Relaxed structures from a DFT study of the reaction N (adatom) + Ge (top layer) → N (top layer) + Ge (adatom) (incorporation of an adatom) on clean Ge(001)-2×1

They can include metastable forms and reference structures, such as a clean host or a free molecule. Learned potentials proposed many of the starting structures, and made any amorphous part.

A slab (Ge112H32N, net moment 1 μB), relaxed in r2SCAN+rVV10 with the first 64 atoms held:
145
Lattice="16.001 0 0 0 16.001 0 0 0 22.5" pbc="T T F"
H 2 0.829 6
H 6 0.829 6
H 10.001 0.829 6
H 14.001 0.829 6
H 2 3.171 6
H 6 3.171 6
H 10.001 3.171 6
H 14.001 3.171 6
H 2 4.829 6
H 6 4.829 6
H 10.001 4.829 6
H 14.001 4.829 6
H 2 7.171 6
H 6 7.171 6
H 10.001 7.171 6
H 14.001 7.171 6
H 2 8.83 6
H 6 8.83 6
H 10.001 8.83 6
H 14.001 8.83 6
H 2 11.172 6
H 6 11.172 6
H 10.001 11.172 6
H 14.001 11.172 6
H 2 12.83 6
H 6 12.83 6
H 10.001 12.83 6
H 14.001 12.83 6
H 2 15.172 6
H 6 15.172 6
H 10.001 15.172 6
H 14.001 15.172 6
Ge 2 2 7
Ge 6 2 7
Ge 10.001 2 7
Ge 14.001 2 7
Ge 2 6 7
Ge 6 6 7
Ge 10.001 6 7
Ge 14.001 6 7
Ge 2 10.001 7
Ge 6 10.001 7
Ge 10.001 10.001 7
Ge 14.001 10.001 7
Ge 2 14.001 7
Ge 6 14.001 7
Ge 10.001 14.001 7
Ge 14.001 14.001 7
Ge 0 2 8.414
Ge 4 2 8.414
Ge 8.001 2 8.414
Ge 12.001 2 8.414
Ge 0 6 8.414
Ge 4 6 8.414
Ge 8.001 6 8.414
Ge 12.001 6 8.414
Ge 0 10.001 8.414
Ge 4 10.001 8.414
Ge 8.001 10.001 8.414
Ge 12.001 10.001 8.414
Ge 0 14.001 8.414
Ge 4 14.001 8.414
Ge 8.001 14.001 8.414
Ge 12.001 14.001 8.414
Ge 4.06 0.003 9.815
Ge 15.996 0.004 9.816
Ge 4.011 4 9.823
Ge 7.933 4.001 9.823
Ge 12.012 4 9.826
Ge 15.936 4 9.822
Ge 4.06 7.997 9.814
Ge 7.991 8.004 9.831
Ge 12.047 8.005 9.835
Ge 15.996 7.997 9.815
Ge 4.016 12 9.82
Ge 7.942 12.001 9.829
Ge 12.016 12 9.827
Ge 15.939 12.001 9.822
Ge 7.991 15.998 9.83
Ge 12.048 15.996 9.835
Ge 2.036 0.002 11.142
Ge 1.966 3.999 11.142
Ge 9.964 4.001 11.145
Ge 2.035 7.998 11.142
Ge 1.972 12 11.137
Ge 10.021 8.03 11.189
Ge 9.977 12 11.156
Ge 10.021 15.977 11.188
Ge 6.024 0.011 11.312
Ge 14.039 0.016 11.306
Ge 5.966 4 11.326
Ge 13.971 4 11.328
Ge 6.024 7.988 11.312
Ge 14.039 7.983 11.306
Ge 5.969 11.998 11.324
Ge 13.976 12 11.33
Ge 2.001 2.001 12.534
Ge 9.993 2.004 12.545
Ge 2.002 5.999 12.531
Ge 9.993 6.001 12.543
Ge 2.01 10.001 12.526
Ge 2.01 14 12.525
Ge 9.998 10.045 12.605
Ge 9.999 13.958 12.598
Ge 6.001 2.002 12.786
Ge 14.004 2.002 12.787
Ge 6.001 5.997 12.786
Ge 14.004 5.998 12.788
Ge 6.001 9.981 12.761
Ge 14.041 9.971 12.759
Ge 5.997 14.016 12.761
Ge 14.041 14.029 12.76
Ge 3.917 1.872 14.126
Ge 11.916 1.884 14.126
Ge 0.087 2.129 14.129
Ge 8.077 2.145 14.138
Ge 0.09 5.869 14.127
Ge 8.079 5.855 14.137
Ge 3.916 6.129 14.124
Ge 11.915 6.117 14.124
Ge 11.965 9.766 14.079
Ge 3.926 9.868 14.112
Ge 0.102 10.124 14.116
Ge 0.103 13.876 14.117
Ge 8.052 13.886 14.146
Ge 3.924 14.136 14.114
Ge 11.963 14.238 14.074
Ge 8.049 10.118 14.154
Ge 0.996 0.003 14.912
Ge 8.981 0.013 14.877
Ge 3.015 4.001 14.913
Ge 11.007 4 14.917
Ge 0.997 7.997 14.91
Ge 8.982 7.987 14.877
Ge 3.03 12.001 14.897
Ge 11.587 12.003 15.05
Ge 3.386 -0.001 15.737
Ge 11.36 0.024 15.732
Ge 0.624 3.999 15.741
Ge 3.388 8.004 15.734
Ge 11.36 7.975 15.733
Ge 0.635 11.999 15.728
Ge 8.617 4.001 15.757
N 10.019 11.986 15.775
Ge 8.22 12.007 15.998

A slab (Ge112H32N, net moment 1 μB), relaxed in r2SCAN+rVV10 with the first 64 atoms held:
145
Lattice="16.001 0 0 0 16.001 0 0 0 22.5" pbc="T T F"
H 2 0.829 6
H 6 0.829 6
H 10.001 0.829 6
H 14.001 0.829 6
H 2 3.171 6
H 6 3.171 6
H 10.001 3.171 6
H 14.001 3.171 6
H 2 4.829 6
H 6 4.829 6
H 10.001 4.829 6
H 14.001 4.829 6
H 2 7.171 6
H 6 7.171 6
H 10.001 7.171 6
H 14.001 7.171 6
H 2 8.83 6
H 6 8.83 6
H 10.001 8.83 6
H 14.001 8.83 6
H 2 11.172 6
H 6 11.172 6
H 10.001 11.172 6
H 14.001 11.172 6
H 2 12.83 6
H 6 12.83 6
H 10.001 12.83 6
H 14.001 12.83 6
H 2 15.172 6
H 6 15.172 6
H 10.001 15.172 6
H 14.001 15.172 6
Ge 2 2 7
Ge 6 2 7
Ge 10.001 2 7
Ge 14.001 2 7
Ge 2 6 7
Ge 6 6 7
Ge 10.001 6 7
Ge 14.001 6 7
Ge 2 10.001 7
Ge 6 10.001 7
Ge 10.001 10.001 7
Ge 14.001 10.001 7
Ge 2 14.001 7
Ge 6 14.001 7
Ge 10.001 14.001 7
Ge 14.001 14.001 7
Ge 0 2 8.414
Ge 4 2 8.414
Ge 8.001 2 8.414
Ge 12.001 2 8.414
Ge 0 6 8.414
Ge 4 6 8.414
Ge 8.001 6 8.414
Ge 12.001 6 8.414
Ge 0 10.001 8.414
Ge 4 10.001 8.414
Ge 8.001 10.001 8.414
Ge 12.001 10.001 8.414
Ge 0 14.001 8.414
Ge 4 14.001 8.414
Ge 8.001 14.001 8.414
Ge 12.001 14.001 8.414
Ge 4.063 0 9.826
Ge 7.991 0.004 9.836
Ge 12.039 0.007 9.84
Ge 15.977 0.003 9.827
Ge 3.986 3.993 9.802
Ge 7.943 4.005 9.823
Ge 12.028 3.993 9.804
Ge 15.936 4.002 9.818
Ge 4.06 8.001 9.82
Ge 7.994 7.993 9.825
Ge 12.064 8.002 9.819
Ge 15.995 8.006 9.816
Ge 4.027 11.994 9.836
Ge 7.949 11.998 9.836
Ge 12.007 12.002 9.832
Ge 15.941 12.004 9.822
Ge 1.958 3.997 11.144
Ge 10.001 3.993 11.119
Ge 2.033 8.005 11.144
Ge 10.038 8.013 11.147
Ge 1.972 11.999 11.144
Ge 2.026 15.999 11.14
Ge 10.014 0.026 11.201
Ge 9.972 11.989 11.18
Ge 14.015 0.017 11.333
Ge 5.933 3.959 11.279
Ge 13.972 4.01 11.318
Ge 6.029 7.992 11.32
Ge 14.04 8.033 11.309
Ge 13.973 12.025 11.323
Ge 6.032 15.983 11.337
Ge 5.991 11.968 11.356
Ge 1.976 1.997 12.534
Ge 1.991 6.002 12.525
Ge 10.086 5.98 12.501
Ge 2.011 10.001 12.541
Ge 1.997 14 12.53
Ge 9.936 2.059 12.589
Ge 9.997 9.984 12.566
Ge 9.981 14.002 12.568
Ge 5.89 5.949 12.724
Ge 14.027 6.033 12.744
Ge 5.986 1.998 12.782
Ge 13.973 2.024 12.789
Ge 6.037 9.952 12.835
Ge 14.009 10.03 12.775
Ge 6.005 13.981 12.806
Ge 13.989 14.021 12.796
Ge 8.064 5.62 13.83
Ge 3.899 1.857 14.115
Ge 11.881 1.991 14.135
Ge 0.059 2.138 14.127
Ge 0.083 5.888 14.116
Ge 3.877 6.111 14.147
Ge 11.986 6.19 14.129
Ge 3.924 9.852 14.14
Ge 11.935 9.94 14.114
Ge 0.086 10.146 14.123
Ge 0.082 13.881 14.121
Ge 3.908 14.119 14.123
Ge 11.908 14.191 14.15
Ge 8.021 2.249 14.205
Ge 8.146 9.964 14.188
Ge 8.076 13.839 14.17
Ge 0.974 0.011 14.91
Ge 8.973 0.041 14.858
Ge 2.981 3.973 14.913
Ge 0.979 8.018 14.914
Ge 3.017 11.987 14.913
Ge 11.014 12.057 14.929
Ge 11.122 4.133 15.039
Ge 9.235 7.916 15.279
N 8.351 6.337 15.562
Ge 11.336 0.086 15.718
Ge 0.59 4.011 15.735
Ge 0.625 12.011 15.737
Ge 3.367 15.995 15.734
Ge 3.367 7.993 15.759
Ge 11.689 8.068 15.787
Ge 8.644 11.933 15.765
Ge 8.766 4.498 16.116

A slab (Ge112H32N, net moment 1 μB), relaxed in r2SCAN+rVV10 with the first 64 atoms held:
145
Lattice="16.001 0 0 0 16.001 0 0 0 22.5" pbc="T T F"
H 2 0.829 6
H 6 0.829 6
H 10.001 0.829 6
H 14.001 0.829 6
H 2 3.171 6
H 6 3.171 6
H 10.001 3.171 6
H 14.001 3.171 6
H 2 4.829 6
H 6 4.829 6
H 10.001 4.829 6
H 14.001 4.829 6
H 2 7.171 6
H 6 7.171 6
H 10.001 7.171 6
H 14.001 7.171 6
H 2 8.83 6
H 6 8.83 6
H 10.001 8.83 6
H 14.001 8.83 6
H 2 11.172 6
H 6 11.172 6
H 10.001 11.172 6
H 14.001 11.172 6
H 2 12.83 6
H 6 12.83 6
H 10.001 12.83 6
H 14.001 12.83 6
H 2 15.172 6
H 6 15.172 6
H 10.001 15.172 6
H 14.001 15.172 6
Ge 2 2 7
Ge 6 2 7
Ge 10.001 2 7
Ge 14.001 2 7
Ge 2 6 7
Ge 6 6 7
Ge 10.001 6 7
Ge 14.001 6 7
Ge 2 10.001 7
Ge 6 10.001 7
Ge 10.001 10.001 7
Ge 14.001 10.001 7
Ge 2 14.001 7
Ge 6 14.001 7
Ge 10.001 14.001 7
Ge 14.001 14.001 7
Ge 0 2 8.414
Ge 4 2 8.414
Ge 8.001 2 8.414
Ge 12.001 2 8.414
Ge 0 6 8.414
Ge 4 6 8.414
Ge 8.001 6 8.414
Ge 12.001 6 8.414
Ge 0 10.001 8.414
Ge 4 10.001 8.414
Ge 8.001 10.001 8.414
Ge 12.001 10.001 8.414
Ge 0 14.001 8.414
Ge 4 14.001 8.414
Ge 8.001 14.001 8.414
Ge 12.001 14.001 8.414
Ge 4.065 0.001 9.83
Ge 7.991 -0.001 9.833
Ge 15.974 -0.001 9.837
Ge 4.026 4.008 9.842
Ge 7.937 4 9.825
Ge 12.017 3.996 9.82
Ge 15.929 4.006 9.835
Ge 4.041 8 9.806
Ge 7.968 7.996 9.799
Ge 12.067 8.002 9.796
Ge 15.997 7.996 9.817
Ge 4.04 11.993 9.841
Ge 7.952 12.002 9.828
Ge 12.019 12.005 9.818
Ge 15.958 12.007 9.815
Ge 12.041 15.998 9.841
Ge 2.028 0 11.145
Ge 1.966 4.001 11.148
Ge 9.975 3.954 11.133
Ge 10.026 7.977 11.072
Ge 1.983 12.002 11.145
Ge 9.985 12.015 11.148
Ge 2.029 8 11.152
Ge 10.015 15.976 11.191
Ge 6.037 0.002 11.342
Ge 5.998 8.001 11.288
Ge 14.03 8.003 11.296
Ge 13.988 12.036 11.301
Ge 14.007 0 11.353
Ge 5.995 4.028 11.369
Ge 13.948 4.017 11.356
Ge 6.009 11.979 11.369
Ge 9.965 5.984 12.429
Ge 9.925 9.965 12.425
Ge 1.993 2 12.537
Ge 1.986 5.999 12.541
Ge 2.007 10.004 12.538
Ge 2 14.001 12.535
Ge 9.982 1.988 12.565
Ge 9.996 13.977 12.593
Ge 14.07 10.019 12.707
Ge 6.004 2.012 12.808
Ge 13.982 2.01 12.815
Ge 6.014 6.072 12.816
Ge 13.974 6.051 12.814
Ge 6.031 9.933 12.813
Ge 6.017 13.996 12.809
Ge 13.978 13.995 12.827
Ge 11.908 9.933 13.871
Ge 3.907 1.881 14.131
Ge 0.08 2.133 14.136
Ge 0.07 5.88 14.142
Ge 11.798 6.066 14.088
Ge 3.905 6.151 14.14
Ge 8.189 6.216 14.072
Ge 8.187 9.757 14.111
Ge 3.922 9.864 14.133
Ge 0.092 10.139 14.134
Ge 0.087 13.871 14.13
Ge 3.917 14.136 14.125
Ge 11.892 1.853 14.165
Ge 8.079 2.193 14.171
Ge 8.082 13.79 14.19
Ge 11.881 14.084 14.194
N 8.751 7.982 14.671
Ge 0.983 0.002 14.917
Ge 3.009 4.015 14.915
Ge 10.91 3.963 14.938
Ge 0.976 8.007 14.924
Ge 3.026 12.002 14.912
Ge 8.972 15.991 14.947
Ge 10.973 11.919 15.033
Ge 10.557 7.993 15.215
Ge 3.374 0.005 15.741
Ge 0.617 4.004 15.748
Ge 8.565 4.206 15.719
Ge 0.632 12.007 15.747
Ge 3.357 8.013 15.758
Ge 8.563 11.734 15.773
Ge 11.35 15.985 15.769
Ge 11.737 9.801 16.438

A slab (Ge112H32N, net moment 1 μB), relaxed in r2SCAN+rVV10 with the first 64 atoms held:
145
Lattice="16.001 0 0 0 16.001 0 0 0 22.5" pbc="T T F"
H 2 0.829 6
H 6 0.829 6
H 10.001 0.829 6
H 14.001 0.829 6
H 2 3.171 6
H 6 3.171 6
H 10.001 3.171 6
H 14.001 3.171 6
H 2 4.829 6
H 6 4.829 6
H 10.001 4.829 6
H 14.001 4.829 6
H 2 7.171 6
H 6 7.171 6
H 10.001 7.171 6
H 14.001 7.171 6
H 2 8.83 6
H 6 8.83 6
H 10.001 8.83 6
H 14.001 8.83 6
H 2 11.172 6
H 6 11.172 6
H 10.001 11.172 6
H 14.001 11.172 6
H 2 12.83 6
H 6 12.83 6
H 10.001 12.83 6
H 14.001 12.83 6
H 2 15.172 6
H 6 15.172 6
H 10.001 15.172 6
H 14.001 15.172 6
Ge 2 2 7
Ge 6 2 7
Ge 10.001 2 7
Ge 14.001 2 7
Ge 2 6 7
Ge 6 6 7
Ge 10.001 6 7
Ge 14.001 6 7
Ge 2 10.001 7
Ge 6 10.001 7
Ge 10.001 10.001 7
Ge 14.001 10.001 7
Ge 2 14.001 7
Ge 6 14.001 7
Ge 10.001 14.001 7
Ge 14.001 14.001 7
Ge 0 2 8.414
Ge 4 2 8.414
Ge 8.001 2 8.414
Ge 12.001 2 8.414
Ge 0 6 8.414
Ge 4 6 8.414
Ge 8.001 6 8.414
Ge 12.001 6 8.414
Ge 0 10.001 8.414
Ge 4 10.001 8.414
Ge 8.001 10.001 8.414
Ge 12.001 10.001 8.414
Ge 0 14.001 8.414
Ge 4 14.001 8.414
Ge 8.001 14.001 8.414
Ge 12.001 14.001 8.414
Ge 7.996 0.003 9.839
Ge 12.041 0.003 9.846
Ge 15.968 0.005 9.841
Ge 4.042 4.008 9.838
Ge 7.948 4.001 9.824
Ge 12.025 3.992 9.818
Ge 15.969 3.992 9.808
Ge 0.004 8.008 9.81
Ge 4.039 8.002 9.801
Ge 7.968 8.003 9.803
Ge 12.071 7.992 9.806
Ge 4.028 11.992 9.841
Ge 7.936 12.001 9.826
Ge 12.022 12.001 9.824
Ge 15.929 11.996 9.837
Ge 4.059 15.999 9.824
Ge 2.025 0.001 11.145
Ge 1.988 3.999 11.143
Ge 9.981 3.973 11.139
Ge 10.019 8.009 11.092
Ge 1.969 12.001 11.148
Ge 9.975 12.039 11.133
Ge 10.022 0.03 11.208
Ge 2.032 8.003 11.151
Ge 14.003 3.967 11.286
Ge 5.993 7.998 11.281
Ge 14.046 8.015 11.287
Ge 6.029 15.996 11.329
Ge 14.001 0.017 11.366
Ge 6.005 4.025 11.364
Ge 5.995 11.972 11.37
Ge 13.952 11.993 11.364
Ge 9.994 10.009 12.439
Ge 1.997 2.001 12.536
Ge 2.015 5.997 12.533
Ge 9.967 5.994 12.45
Ge 1.992 10.003 12.543
Ge 1.995 14.002 12.534
Ge 9.996 2.034 12.617
Ge 9.986 14.002 12.568
Ge 14.094 5.989 12.671
Ge 6.005 1.996 12.786
Ge 13.968 2.033 12.844
Ge 6.043 6.074 12.807
Ge 6.022 9.925 12.811
Ge 13.975 9.959 12.821
Ge 6.005 13.992 12.802
Ge 13.984 14.005 12.823
Ge 11.964 6.104 13.84
Ge 3.918 1.868 14.118
Ge 0.087 2.139 14.132
Ge 0.098 5.868 14.12
Ge 3.931 6.141 14.128
Ge 8.185 6.24 14.13
Ge 8.197 9.761 14.073
Ge 3.914 9.851 14.14
Ge 11.808 9.931 14.112
Ge 0.075 10.124 14.143
Ge 0.087 13.875 14.137
Ge 3.909 14.126 14.125
Ge 11.866 2.07 14.221
Ge 8.039 2.226 14.176
Ge 8.079 13.82 14.165
Ge 11.896 14.194 14.173
N 8.764 8.009 14.688
Ge 0.987 0.007 14.918
Ge 8.951 0.042 14.926
Ge 3.038 4.004 14.908
Ge 0.98 7.996 14.92
Ge 3.024 11.991 14.914
Ge 10.932 12.063 14.936
Ge 11.053 4.193 15.308
Ge 10.577 7.993 15.265
Ge 3.379 0.001 15.736
Ge 11.325 0.093 15.742
Ge 0.642 4.006 15.742
Ge 8.534 4.237 15.741
Ge 8.576 11.799 15.697
Ge 0.63 12 15.745
Ge 3.365 7.989 15.755
Ge 12.065 6.27 16.351

A slab (Ge112H32N, net moment 1 μB), relaxed in r2SCAN+rVV10 with the first 64 atoms held:
145
Lattice="16.001 0 0 0 16.001 0 0 0 22.5" pbc="T T F"
H 2 0.829 6
H 6 0.829 6
H 10.001 0.829 6
H 14.001 0.829 6
H 2 3.171 6
H 6 3.171 6
H 10.001 3.171 6
H 14.001 3.171 6
H 2 4.829 6
H 6 4.829 6
H 10.001 4.829 6
H 14.001 4.829 6
H 2 7.171 6
H 6 7.171 6
H 10.001 7.171 6
H 14.001 7.171 6
H 2 8.83 6
H 6 8.83 6
H 10.001 8.83 6
H 14.001 8.83 6
H 2 11.172 6
H 6 11.172 6
H 10.001 11.172 6
H 14.001 11.172 6
H 2 12.83 6
H 6 12.83 6
H 10.001 12.83 6
H 14.001 12.83 6
H 2 15.172 6
H 6 15.172 6
H 10.001 15.172 6
H 14.001 15.172 6
Ge 2 2 7
Ge 6 2 7
Ge 10.001 2 7
Ge 14.001 2 7
Ge 2 6 7
Ge 6 6 7
Ge 10.001 6 7
Ge 14.001 6 7
Ge 2 10.001 7
Ge 6 10.001 7
Ge 10.001 10.001 7
Ge 14.001 10.001 7
Ge 2 14.001 7
Ge 6 14.001 7
Ge 10.001 14.001 7
Ge 14.001 14.001 7
Ge 0 2 8.414
Ge 4 2 8.414
Ge 8.001 2 8.414
Ge 12.001 2 8.414
Ge 0 6 8.414
Ge 4 6 8.414
Ge 8.001 6 8.414
Ge 12.001 6 8.414
Ge 0 10.001 8.414
Ge 4 10.001 8.414
Ge 8.001 10.001 8.414
Ge 12.001 10.001 8.414
Ge 0 14.001 8.414
Ge 4 14.001 8.414
Ge 8.001 14.001 8.414
Ge 12.001 14.001 8.414
Ge 12.052 0 9.829
Ge 4.029 4.012 9.844
Ge 7.948 4.004 9.831
Ge 12.03 3.998 9.821
Ge 15.949 4.009 9.839
Ge 4.025 8.002 9.793
Ge 8.01 7.987 9.803
Ge 12.076 7.995 9.802
Ge 15.976 7.996 9.815
Ge 4.021 11.995 9.838
Ge 7.952 12.01 9.816
Ge 12.015 12.008 9.818
Ge 15.927 12.002 9.826
Ge 4.053 15.998 9.838
Ge 7.97 15.996 9.835
Ge 15.995 15.998 9.837
Ge 9.986 3.97 11.142
Ge 2.009 8.015 11.139
Ge 10.055 7.998 11.122
Ge 1.959 12.045 11.143
Ge 9.975 12.018 11.142
Ge 1.986 4.02 11.175
Ge 6.009 7.989 11.219
Ge 2.033 15.986 11.185
Ge 10.014 15.984 11.154
Ge 13.972 4.009 11.347
Ge 14.025 8.011 11.315
Ge 6.006 12.002 11.329
Ge 13.952 12.003 11.333
Ge 14.024 15.995 11.328
Ge 5.997 4.016 11.368
Ge 6.015 15.966 11.361
Ge 10.012 1.987 12.538
Ge 10.073 5.967 12.5
Ge 1.888 10.025 12.493
Ge 9.992 10.005 12.474
Ge 2 2.012 12.551
Ge 2.025 6.046 12.569
Ge 2.031 13.993 12.6
Ge 9.994 14.002 12.562
Ge 6.07 9.93 12.682
Ge 5.987 1.991 12.8
Ge 14.01 1.993 12.791
Ge 13.975 6.03 12.791
Ge 5.996 6.085 12.782
Ge 13.912 9.994 12.783
Ge 13.996 14.004 12.8
Ge 5.962 13.961 12.86
Ge 3.919 9.937 13.843
Ge 8.159 6.362 13.981
Ge 11.923 1.841 14.129
Ge 0.091 2.123 14.14
Ge 8.084 2.096 14.118
Ge 0.074 5.883 14.122
Ge 8.155 9.794 14.058
Ge 11.819 9.829 14.144
Ge 0 10.197 14.108
Ge 0.076 13.86 14.142
Ge 3.911 1.834 14.151
Ge 3.945 6.125 14.189
Ge 11.9 6.252 14.178
Ge 8.072 13.757 14.16
Ge 3.871 13.975 14.238
Ge 11.907 14.118 14.155
N 8.7 8.032 14.636
Ge 11.155 4.05 14.802
Ge 0.839 8.059 14.901
Ge 10.966 11.971 14.862
Ge 0.988 15.983 14.917
Ge 3.021 3.971 14.955
Ge 8.998 15.924 14.957
Ge 8.74 4.222 15.324
Ge 3.08 11.87 15.382
Ge 10.434 8.034 15.544
Ge 3.257 8.137 15.529
Ge 0.615 4.011 15.738
Ge 8.603 11.769 15.702
Ge 0.549 11.989 15.773
Ge 3.36 15.954 15.753
Ge 11.386 15.992 15.763
Ge 4.642 10.178 16.298

A slab (Ge112H32N, net moment 1 μB), relaxed in r2SCAN+rVV10 with the first 64 atoms held:
145
Lattice="16.001 0 0 0 16.001 0 0 0 22.5" pbc="T T F"
H 2 0.829 6
H 6 0.829 6
H 10.001 0.829 6
H 14.001 0.829 6
H 2 3.171 6
H 6 3.171 6
H 10.001 3.171 6
H 14.001 3.171 6
H 2 4.829 6
H 6 4.829 6
H 10.001 4.829 6
H 14.001 4.829 6
H 2 7.171 6
H 6 7.171 6
H 10.001 7.171 6
H 14.001 7.171 6
H 2 8.83 6
H 6 8.83 6
H 10.001 8.83 6
H 14.001 8.83 6
H 2 11.172 6
H 6 11.172 6
H 10.001 11.172 6
H 14.001 11.172 6
H 2 12.83 6
H 6 12.83 6
H 10.001 12.83 6
H 14.001 12.83 6
H 2 15.172 6
H 6 15.172 6
H 10.001 15.172 6
H 14.001 15.172 6
Ge 2 2 7
Ge 6 2 7
Ge 10.001 2 7
Ge 14.001 2 7
Ge 2 6 7
Ge 6 6 7
Ge 10.001 6 7
Ge 14.001 6 7
Ge 2 10.001 7
Ge 6 10.001 7
Ge 10.001 10.001 7
Ge 14.001 10.001 7
Ge 2 14.001 7
Ge 6 14.001 7
Ge 10.001 14.001 7
Ge 14.001 14.001 7
Ge 0 2 8.414
Ge 4 2 8.414
Ge 8.001 2 8.414
Ge 12.001 2 8.414
Ge 0 6 8.414
Ge 4 6 8.414
Ge 8.001 6 8.414
Ge 12.001 6 8.414
Ge 0 10.001 8.414
Ge 4 10.001 8.414
Ge 8.001 10.001 8.414
Ge 12.001 10.001 8.414
Ge 0 14.001 8.414
Ge 4 14.001 8.414
Ge 8.001 14.001 8.414
Ge 12.001 14.001 8.414
Ge 7.99 -0.001 9.825
Ge 12.065 0.001 9.822
Ge 15.989 0.003 9.823
Ge 3.978 3.992 9.806
Ge 7.942 4.001 9.823
Ge 12.003 4.004 9.828
Ge 15.917 4.004 9.827
Ge 4.061 8.002 9.83
Ge 7.977 7.998 9.822
Ge 12.05 7.997 9.828
Ge 15.978 8.002 9.829
Ge 4.04 11.991 9.841
Ge 7.95 12.002 9.827
Ge 12.042 12.011 9.809
Ge 15.956 12.002 9.824
Ge 4.062 15.999 9.823
Ge 10.036 0.009 11.146
Ge 1.946 3.996 11.147
Ge 2.026 8.003 11.146
Ge 10.011 8.003 11.146
Ge 10.002 12.04 11.116
Ge 2.032 15.997 11.144
Ge 9.965 4.034 11.166
Ge 1.986 11.994 11.15
Ge 14.033 0.019 11.326
Ge 5.941 3.938 11.274
Ge 13.948 4.029 11.345
Ge 6.031 7.977 11.342
Ge 14.015 8.009 11.337
Ge 13.988 12.018 11.325
Ge 6.03 15.969 11.325
Ge 6.009 11.951 11.369
Ge 10.08 10.04 12.448
Ge 1.986 1.995 12.538
Ge 9.999 2.016 12.524
Ge 1.959 6.001 12.529
Ge 2.028 9.997 12.55
Ge 2.012 13.997 12.531
Ge 10.018 14.017 12.545
Ge 9.938 6.034 12.577
Ge 5.915 5.916 12.722
Ge 5.978 1.97 12.776
Ge 13.985 2.019 12.789
Ge 13.919 6.031 12.827
Ge 14.014 10.022 12.781
Ge 6.01 13.976 12.799
Ge 14.014 14.023 12.784
Ge 6.093 9.939 12.877
Ge 8 5.633 14.003
Ge 3.902 1.85 14.132
Ge 11.897 1.931 14.131
Ge 0.069 2.131 14.133
Ge 8.076 2.076 14.088
Ge 0.043 5.883 14.125
Ge 3.876 6.097 14.113
Ge 11.916 9.974 14.099
Ge 0.097 10.135 14.13
Ge 8.342 10.178 14.122
Ge 0.099 13.876 14.121
Ge 8.101 13.857 14.137
Ge 3.917 14.108 14.129
Ge 11.943 14.216 14.139
Ge 11.804 6.248 14.199
Ge 3.951 9.843 14.153
Ge 0.985 0.005 14.915
Ge 2.986 3.974 14.914
Ge 10.978 4.064 14.876
Ge 0.978 7.999 14.918
Ge 3.029 11.973 14.919
Ge 11.025 12.103 14.884
Ge 9.013 15.979 14.904
N 8.996 8.592 15.053
Ge 7.46 7.698 15.397
Ge 11.387 0.065 15.749
Ge 8.599 3.921 15.73
Ge 0.597 4.008 15.737
Ge 3.38 7.967 15.746
Ge 10.824 8.277 15.658
Ge 0.634 12.005 15.737
Ge 3.376 15.981 15.744
Ge 8.67 12.034 15.771
